Relaxed structures from a DFT study of acetone adsorbed on bare monoclinic WO3(001)

They can include metastable forms and reference structures, such as a clean host or a free molecule. Learned potentials proposed many of the starting structures, and made any amorphous part.

A slab (C3H6O97W32), relaxed in r2SCAN+rVV10 with the first 64 atoms held:
138
Lattice="10.4162 0 0 -0.0416 10.4161 0 0 0 37" pbc="T T F"
O 4.424 1.112 5
O 9.318 1.441 5.007
O 9.612 6.32 5
O 4.089 6.649 5.007
W 4.149 1.048 6.661
W 9.277 1.123 6.662
O 8.126 4.812 6.746
O 2.88 4.854 6.699
W 4.048 6.331 6.662
W 9.336 6.256 6.661
O 2.897 10.02 6.746
O 8.067 10.062 6.699
O 2.665 2.281 6.782
O 5.561 5.127 6.781
O 7.852 7.489 6.782
O 0.332 10.335 6.781
O 7.856 2.3 7.171
O 0.109 2.528 7.24
O 5.28 2.561 7.194
O 0.368 5.108 7.168
O 2.628 7.508 7.171
O 5.297 7.737 7.24
O 0.051 7.769 7.194
O 5.555 10.316 7.168
W 1.564 3.659 7.407
W 6.673 3.763 7.408
W 6.751 8.867 7.407
W 1.444 8.971 7.408
O 9.296 0.739 8.964
O 3.805 1.02 8.976
O 4.067 5.947 8.964
O 8.992 6.228 8.976
O 1.916 3.687 9.095
O 6.723 4.072 9.104
O 7.103 8.895 9.095
O 1.494 9.28 9.104
W 4.215 0.994 10.665
W 9.344 1.102 10.664
O 0.459 2.131 10.727
O 5.624 2.179 10.667
O 8.207 2.538 10.728
O 0.05 4.708 10.725
W 9.402 6.202 10.665
W 4.115 6.31 10.664
O 5.646 7.339 10.727
O 0.395 7.387 10.667
O 2.978 7.746 10.728
O 5.237 9.916 10.725
O 3.039 2.491 11.233
O 5.211 4.751 11.222
O 2.626 5.152 11.223
O 8.226 7.699 11.233
O -0.018 9.959 11.222
O 7.813 10.36 11.223
W 1.601 3.622 11.293
W 6.707 3.693 11.293
O 7.883 5.107 11.284
W 6.788 8.83 11.293
W 1.478 8.902 11.293
O 2.654 10.315 11.284
O 4.554 1.029 12.857
O 9.432 1.367 12.868
O 9.741 6.237 12.857
O 4.203 6.575 12.868
O 6.735 3.251 12.977
O 1.199 3.594 12.988
O 1.51 8.458 12.976
O 6.385 8.802 12.987
W 9.465 0.918 14.546
W 4.144 0.993 14.548
W 9.328 6.199 14.547
O 8.25 9.926 14.54
O 2.719 2.139 14.599
O 3.056 4.728 14.562
O 8.317 4.669 14.602
O 5.739 5.083 14.629
W 4.237 6.13 14.561
O 7.905 7.343 14.6
O 3.089 9.885 14.609
O 0.511 10.291 14.602
O 7.964 2.077 15.108
O 5.292 2.494 15.128
O 0.475 5.125 15.125
O 2.742 7.305 15.127
O 0.064 7.697 15.122
O 5.668 10.34 15.116
O 0.127 2.441 15.175
W 6.823 3.507 15.177
W 1.531 3.625 15.173
O 5.325 7.655 15.186
W 1.586 8.722 15.172
W 6.724 8.841 15.173
O 9.458 0.524 16.73
O 3.82 0.938 16.736
O 8.99 6.14 16.728
O 4.23 5.766 16.752
O 1.941 3.577 16.863
O 6.909 3.867 16.878
O 7.165 8.842 16.856
O 1.619 9.128 16.865
W 9.521 0.829 18.427
W 4.184 0.977 18.421
W 9.368 6.182 18.41
W 4.306 6.086 18.464
O 5.717 7.284 18.514
O 3.07 7.562 18.507
O 0.487 2.034 18.64
O 5.66 2.068 18.577
O 0.129 4.702 18.645
O 0.416 7.283 18.555
O 8.336 2.307 18.678
O 5.332 9.922 18.67
O 5.4 4.662 18.993
O 2.787 5.01 19.024
O 3.101 2.347 19.062
W 1.592 3.592 19.138
O 8.286 7.552 19.051
W 1.703 8.686 19.12
W 6.784 8.789 19.144
O 0.148 9.88 19.068
O 2.83 10.188 19.147
O 8.001 10.227 19.108
W 6.921 3.487 19.151
O 8.065 4.974 19.157
O 4.301 6.625 20.638
O 6.829 3.175 20.814
O 1.335 3.541 20.814
O 1.694 8.293 20.769
O 6.493 8.672 20.808
H 4.159 4.096 21.085
C 4.207 6.132 21.762
C 4.158 4.669 22.006
H 3.272 4.434 22.6
H 5.028 4.393 22.609
H 4.79 7.909 22.755
C 4.122 7.064 22.921
H 3.1 7.457 22.936
H 4.328 6.571 23.869

A slab (C3H6O97W32), relaxed in r2SCAN+rVV10 with the first 64 atoms held:
138
Lattice="10.4162 0 0 -0.0416 10.4161 0 0 0 37" pbc="T T F"
O 4.424 1.112 5
O 9.318 1.441 5.007
O 9.612 6.32 5
O 4.089 6.649 5.007
W 4.149 1.048 6.661
W 9.277 1.123 6.662
O 8.126 4.812 6.746
O 2.88 4.854 6.699
W 4.048 6.331 6.662
W 9.336 6.256 6.661
O 2.897 10.02 6.746
O 8.067 10.062 6.699
O 2.665 2.281 6.782
O 5.561 5.127 6.781
O 7.852 7.489 6.782
O 0.332 10.335 6.781
O 7.856 2.3 7.171
O 0.109 2.528 7.24
O 5.28 2.561 7.194
O 0.368 5.108 7.168
O 2.628 7.508 7.171
O 5.297 7.737 7.24
O 0.051 7.769 7.194
O 5.555 10.316 7.168
W 1.564 3.659 7.407
W 6.673 3.763 7.408
W 6.751 8.867 7.407
W 1.444 8.971 7.408
O 9.296 0.739 8.964
O 3.805 1.02 8.976
O 4.067 5.947 8.964
O 8.992 6.228 8.976
O 1.916 3.687 9.095
O 6.723 4.072 9.104
O 7.103 8.895 9.095
O 1.494 9.28 9.104
W 4.215 0.994 10.665
W 9.344 1.102 10.664
O 0.459 2.131 10.727
O 5.624 2.179 10.667
O 8.207 2.538 10.728
O 0.05 4.708 10.725
W 9.402 6.202 10.665
W 4.115 6.31 10.664
O 5.646 7.339 10.727
O 0.395 7.387 10.667
O 2.978 7.746 10.728
O 5.237 9.916 10.725
O 3.039 2.491 11.233
O 5.211 4.751 11.222
O 2.626 5.152 11.223
O 8.226 7.699 11.233
O -0.018 9.959 11.222
O 7.813 10.36 11.223
W 1.601 3.622 11.293
W 6.707 3.693 11.293
O 7.883 5.107 11.284
W 6.788 8.83 11.293
W 1.478 8.902 11.293
O 2.654 10.315 11.284
O 4.554 1.029 12.857
O 9.432 1.367 12.868
O 9.741 6.237 12.857
O 4.203 6.575 12.868
O 6.742 3.25 12.976
O 1.198 3.589 12.987
O 1.512 8.457 12.976
O 6.387 8.796 12.988
W 9.466 0.913 14.547
W 4.149 0.989 14.547
O 3.065 4.715 14.542
W 4.236 6.121 14.547
O 8.247 9.927 14.545
O 2.716 2.125 14.594
O 8.322 4.673 14.623
O 5.744 5.081 14.615
W 9.341 6.198 14.562
O 7.915 7.345 14.617
O 3.097 9.874 14.599
O 0.514 10.288 14.611
O 7.97 2.083 15.116
O 5.292 2.49 15.112
O 0.49 5.12 15.123
O 2.746 7.289 15.121
O 0.078 7.699 15.13
O 5.67 10.334 15.112
O 0.133 2.436 15.187
W 6.822 3.507 15.174
W 1.539 3.615 15.17
O 5.324 7.646 15.182
W 1.603 8.72 15.175
W 6.722 8.83 15.175
O 9.447 0.513 16.718
O 3.824 0.931 16.739
O 4.229 5.732 16.724
O 9.042 6.149 16.762
O 1.993 3.578 16.851
O 6.854 3.862 16.878
O 7.129 8.829 16.868
O 1.68 9.124 16.867
W 9.515 0.84 18.41
W 4.18 0.96 18.427
W 4.289 6.05 18.419
O 0.175 4.672 18.515
W 9.424 6.182 18.462
O 0.454 7.333 18.456
O 0.486 2.032 18.605
O 5.638 2.076 18.603
O 8.32 2.304 18.648
O 5.668 7.254 18.628
O 3.104 7.524 18.667
O 5.328 9.918 18.664
O 8.267 7.569 19.009
O 3.083 2.334 19.064
W 6.914 3.485 19.145
W 1.599 3.586 19.124
O 5.367 4.683 19.067
O 2.808 5.022 19.091
O 8.04 4.954 19.069
W 1.679 8.689 19.142
O 0.142 9.888 19.052
O 7.996 10.238 19.108
W 6.802 8.792 19.151
O 2.828 10.181 19.162
O 9.992 6.121 20.629
O 6.891 3.194 20.817
O 1.252 3.541 20.783
O 1.585 8.337 20.796
O 6.522 8.694 20.82
H 7.475 6.262 21.145
C 9.519 6.072 21.765
C 8.061 6.062 22.036
H 7.801 5.072 22.427
H 0.832 5.287 22.688
H 7.827 6.786 22.82
C 0.058 6.023 22.908
H 0.552 6.998 22.962
H 9.984 5.807 23.854

A slab (C3H6O97W32), relaxed in r2SCAN+rVV10 with the first 64 atoms held:
138
Lattice="10.4162 0 0 -0.0416 10.4161 0 0 0 37" pbc="T T F"
O 4.424 1.112 5
O 9.318 1.441 5.007
O 9.612 6.32 5
O 4.089 6.649 5.007
W 4.149 1.048 6.661
W 9.277 1.123 6.662
O 8.126 4.812 6.746
O 2.88 4.854 6.699
W 4.048 6.331 6.662
W 9.336 6.256 6.661
O 2.897 10.02 6.746
O 8.067 10.062 6.699
O 2.665 2.281 6.782
O 5.561 5.127 6.781
O 7.852 7.489 6.782
O 0.332 10.335 6.781
O 7.856 2.3 7.171
O 0.109 2.528 7.24
O 5.28 2.561 7.194
O 0.368 5.108 7.168
O 2.628 7.508 7.171
O 5.297 7.737 7.24
O 0.051 7.769 7.194
O 5.555 10.316 7.168
W 1.564 3.659 7.407
W 6.673 3.763 7.408
W 6.751 8.867 7.407
W 1.444 8.971 7.408
O 9.296 0.739 8.964
O 3.805 1.02 8.976
O 4.067 5.947 8.964
O 8.992 6.228 8.976
O 1.916 3.687 9.095
O 6.723 4.072 9.104
O 7.103 8.895 9.095
O 1.494 9.28 9.104
W 4.215 0.994 10.665
W 9.344 1.102 10.664
O 0.459 2.131 10.727
O 5.624 2.179 10.667
O 8.207 2.538 10.728
O 0.05 4.708 10.725
W 9.402 6.202 10.665
W 4.115 6.31 10.664
O 5.646 7.339 10.727
O 0.395 7.387 10.667
O 2.978 7.746 10.728
O 5.237 9.916 10.725
O 3.039 2.491 11.233
O 5.211 4.751 11.222
O 2.626 5.152 11.223
O 8.226 7.699 11.233
O -0.018 9.959 11.222
O 7.813 10.36 11.223
W 1.601 3.622 11.293
W 6.707 3.693 11.293
O 7.883 5.107 11.284
W 6.788 8.83 11.293
W 1.478 8.902 11.293
O 2.654 10.315 11.284
O 4.554 1.029 12.857
O 9.432 1.367 12.868
O 9.741 6.237 12.857
O 4.203 6.575 12.868
O 6.735 3.251 12.977
O 1.199 3.594 12.988
O 1.51 8.457 12.976
O 6.385 8.802 12.987
W 9.464 0.918 14.547
W 4.144 0.993 14.548
W 9.328 6.199 14.547
O 8.25 9.926 14.54
O 2.719 2.139 14.599
O 3.055 4.728 14.562
O 8.317 4.669 14.602
O 5.739 5.082 14.629
W 4.237 6.13 14.561
O 7.905 7.343 14.6
O 3.088 9.885 14.609
O 0.511 10.291 14.602
O 7.964 2.077 15.108
O 5.292 2.494 15.128
O 0.475 5.125 15.126
O 2.742 7.305 15.127
O 0.064 7.697 15.122
O 5.668 10.34 15.116
O 0.127 2.441 15.174
W 6.822 3.507 15.177
W 1.531 3.625 15.172
O 5.325 7.655 15.186
W 1.586 8.722 15.172
W 6.724 8.841 15.173
O 9.458 0.523 16.73
O 3.82 0.938 16.736
O 8.989 6.141 16.728
O 4.231 5.766 16.752
O 1.94 3.577 16.863
O 6.908 3.867 16.878
O 7.165 8.842 16.856
O 1.619 9.128 16.865
W 9.52 0.829 18.427
W 4.184 0.978 18.421
W 9.367 6.182 18.41
W 4.306 6.086 18.463
O 5.716 7.283 18.515
O 3.07 7.561 18.506
O 0.487 2.034 18.64
O 5.66 2.068 18.577
O 0.129 4.701 18.644
O 0.416 7.283 18.554
O 8.335 2.306 18.677
O 5.331 9.922 18.67
O 5.4 4.662 18.993
O 2.786 5.01 19.023
O 3.1 2.346 19.062
W 1.591 3.592 19.138
O 8.286 7.551 19.052
W 1.702 8.685 19.119
W 6.783 8.789 19.144
O 0.147 9.88 19.068
O 2.829 10.187 19.147
O 8.001 10.227 19.108
W 6.921 3.487 19.151
O 8.065 4.974 19.157
O 4.297 6.625 20.638
O 6.83 3.175 20.814
O 1.334 3.542 20.814
O 1.693 8.292 20.769
O 6.492 8.672 20.808
H 4.152 4.094 21.082
C 4.2 6.13 21.761
C 4.159 4.666 22.003
H 3.282 4.425 22.609
H 5.039 4.393 22.593
H 4.747 7.921 22.749
C 4.105 7.058 22.922
H 3.072 7.421 22.95
H 4.334 6.57 23.866

A slab (C3H6O97W32), relaxed in r2SCAN+rVV10 with the first 64 atoms held:
138
Lattice="10.4162 0 0 -0.0416 10.4161 0 0 0 37" pbc="T T F"
O 4.424 1.112 5
O 9.318 1.441 5.007
O 9.612 6.32 5
O 4.089 6.649 5.007
W 4.149 1.048 6.661
W 9.277 1.123 6.662
O 8.126 4.812 6.746
O 2.88 4.854 6.699
W 4.048 6.331 6.662
W 9.336 6.256 6.661
O 2.897 10.02 6.746
O 8.067 10.062 6.699
O 2.665 2.281 6.782
O 5.561 5.127 6.781
O 7.852 7.489 6.782
O 0.332 10.335 6.781
O 7.856 2.3 7.171
O 0.109 2.528 7.24
O 5.28 2.561 7.194
O 0.368 5.108 7.168
O 2.628 7.508 7.171
O 5.297 7.737 7.24
O 0.051 7.769 7.194
O 5.555 10.316 7.168
W 1.564 3.659 7.407
W 6.673 3.763 7.408
W 6.751 8.867 7.407
W 1.444 8.971 7.408
O 9.296 0.739 8.964
O 3.805 1.02 8.976
O 4.067 5.947 8.964
O 8.992 6.228 8.976
O 1.916 3.687 9.095
O 6.723 4.072 9.104
O 7.103 8.895 9.095
O 1.494 9.28 9.104
W 4.215 0.994 10.665
W 9.344 1.102 10.664
O 0.459 2.131 10.727
O 5.624 2.179 10.667
O 8.207 2.538 10.728
O 0.05 4.708 10.725
W 9.402 6.202 10.665
W 4.115 6.31 10.664
O 5.646 7.339 10.727
O 0.395 7.387 10.667
O 2.978 7.746 10.728
O 5.237 9.916 10.725
O 3.039 2.491 11.233
O 5.211 4.751 11.222
O 2.626 5.152 11.223
O 8.226 7.699 11.233
O -0.018 9.959 11.222
O 7.813 10.36 11.223
W 1.601 3.622 11.293
W 6.707 3.693 11.293
O 7.883 5.107 11.284
W 6.788 8.83 11.293
W 1.478 8.902 11.293
O 2.654 10.315 11.284
O 4.554 1.029 12.857
O 9.432 1.367 12.868
O 9.741 6.237 12.857
O 4.203 6.575 12.868
O 6.741 3.248 12.976
O 1.198 3.59 12.987
O 1.511 8.456 12.976
O 6.388 8.797 12.987
W 9.469 0.913 14.547
W 4.148 0.987 14.546
O 3.065 4.715 14.547
W 4.239 6.122 14.547
O 8.247 9.928 14.548
O 2.717 2.126 14.592
O 8.321 4.672 14.618
O 5.744 5.079 14.612
W 9.34 6.196 14.561
O 7.917 7.346 14.618
O 3.096 9.874 14.596
O 0.514 10.286 14.61
O 7.972 2.083 15.119
O 5.293 2.488 15.116
O 0.489 5.118 15.125
O 2.748 7.288 15.118
O 0.079 7.696 15.132
O 5.667 10.332 15.112
O 0.134 2.435 15.184
W 6.822 3.505 15.172
W 1.54 3.615 15.171
O 5.326 7.644 15.183
W 1.603 8.716 15.174
W 6.723 8.832 15.177
O 9.454 0.512 16.723
O 3.813 0.93 16.736
O 4.23 5.735 16.73
O 9.033 6.149 16.758
O 1.988 3.57 16.853
O 6.855 3.871 16.873
O 7.127 8.837 16.87
O 1.685 9.116 16.866
W 9.48 0.881 18.407
W 4.126 1.008 18.43
W 4.256 6.094 18.418
O 0.419 4.999 18.509
W 9.364 6.232 18.467
O 0.139 7.645 18.512
O 7.995 2.056 18.637
O 0.159 2.349 18.566
O 5.324 2.397 18.63
O 5.342 7.573 18.583
O 2.781 7.281 18.667
O 5.562 10.245 18.679
O 8.286 4.714 19.035
O 7.936 7.327 18.997
O 2.757 2.095 19.069
W 6.878 3.509 19.136
W 1.558 3.639 19.123
O 3.049 4.779 19.135
O 5.621 5.013 19.065
W 1.639 8.722 19.146
O 3.067 9.951 19.124
O 8.231 9.994 19.149
O 0.39 10.217 19.052
W 6.755 8.837 19.154
O 9.898 6.227 20.642
O 6.821 3.242 20.81
O 1.174 3.638 20.774
O 1.516 8.424 20.808
O 6.447 8.752 20.819
H 7.367 6.066 21.078
C 9.4 6.117 21.762
C 7.936 6.072 22.001
H 7.695 5.194 22.605
H 7.66 6.952 22.591
H 0.788 6.628 22.75
C 10.326 6.008 22.924
H 0.246 4.967 22.962
H 9.84 6.256 23.866
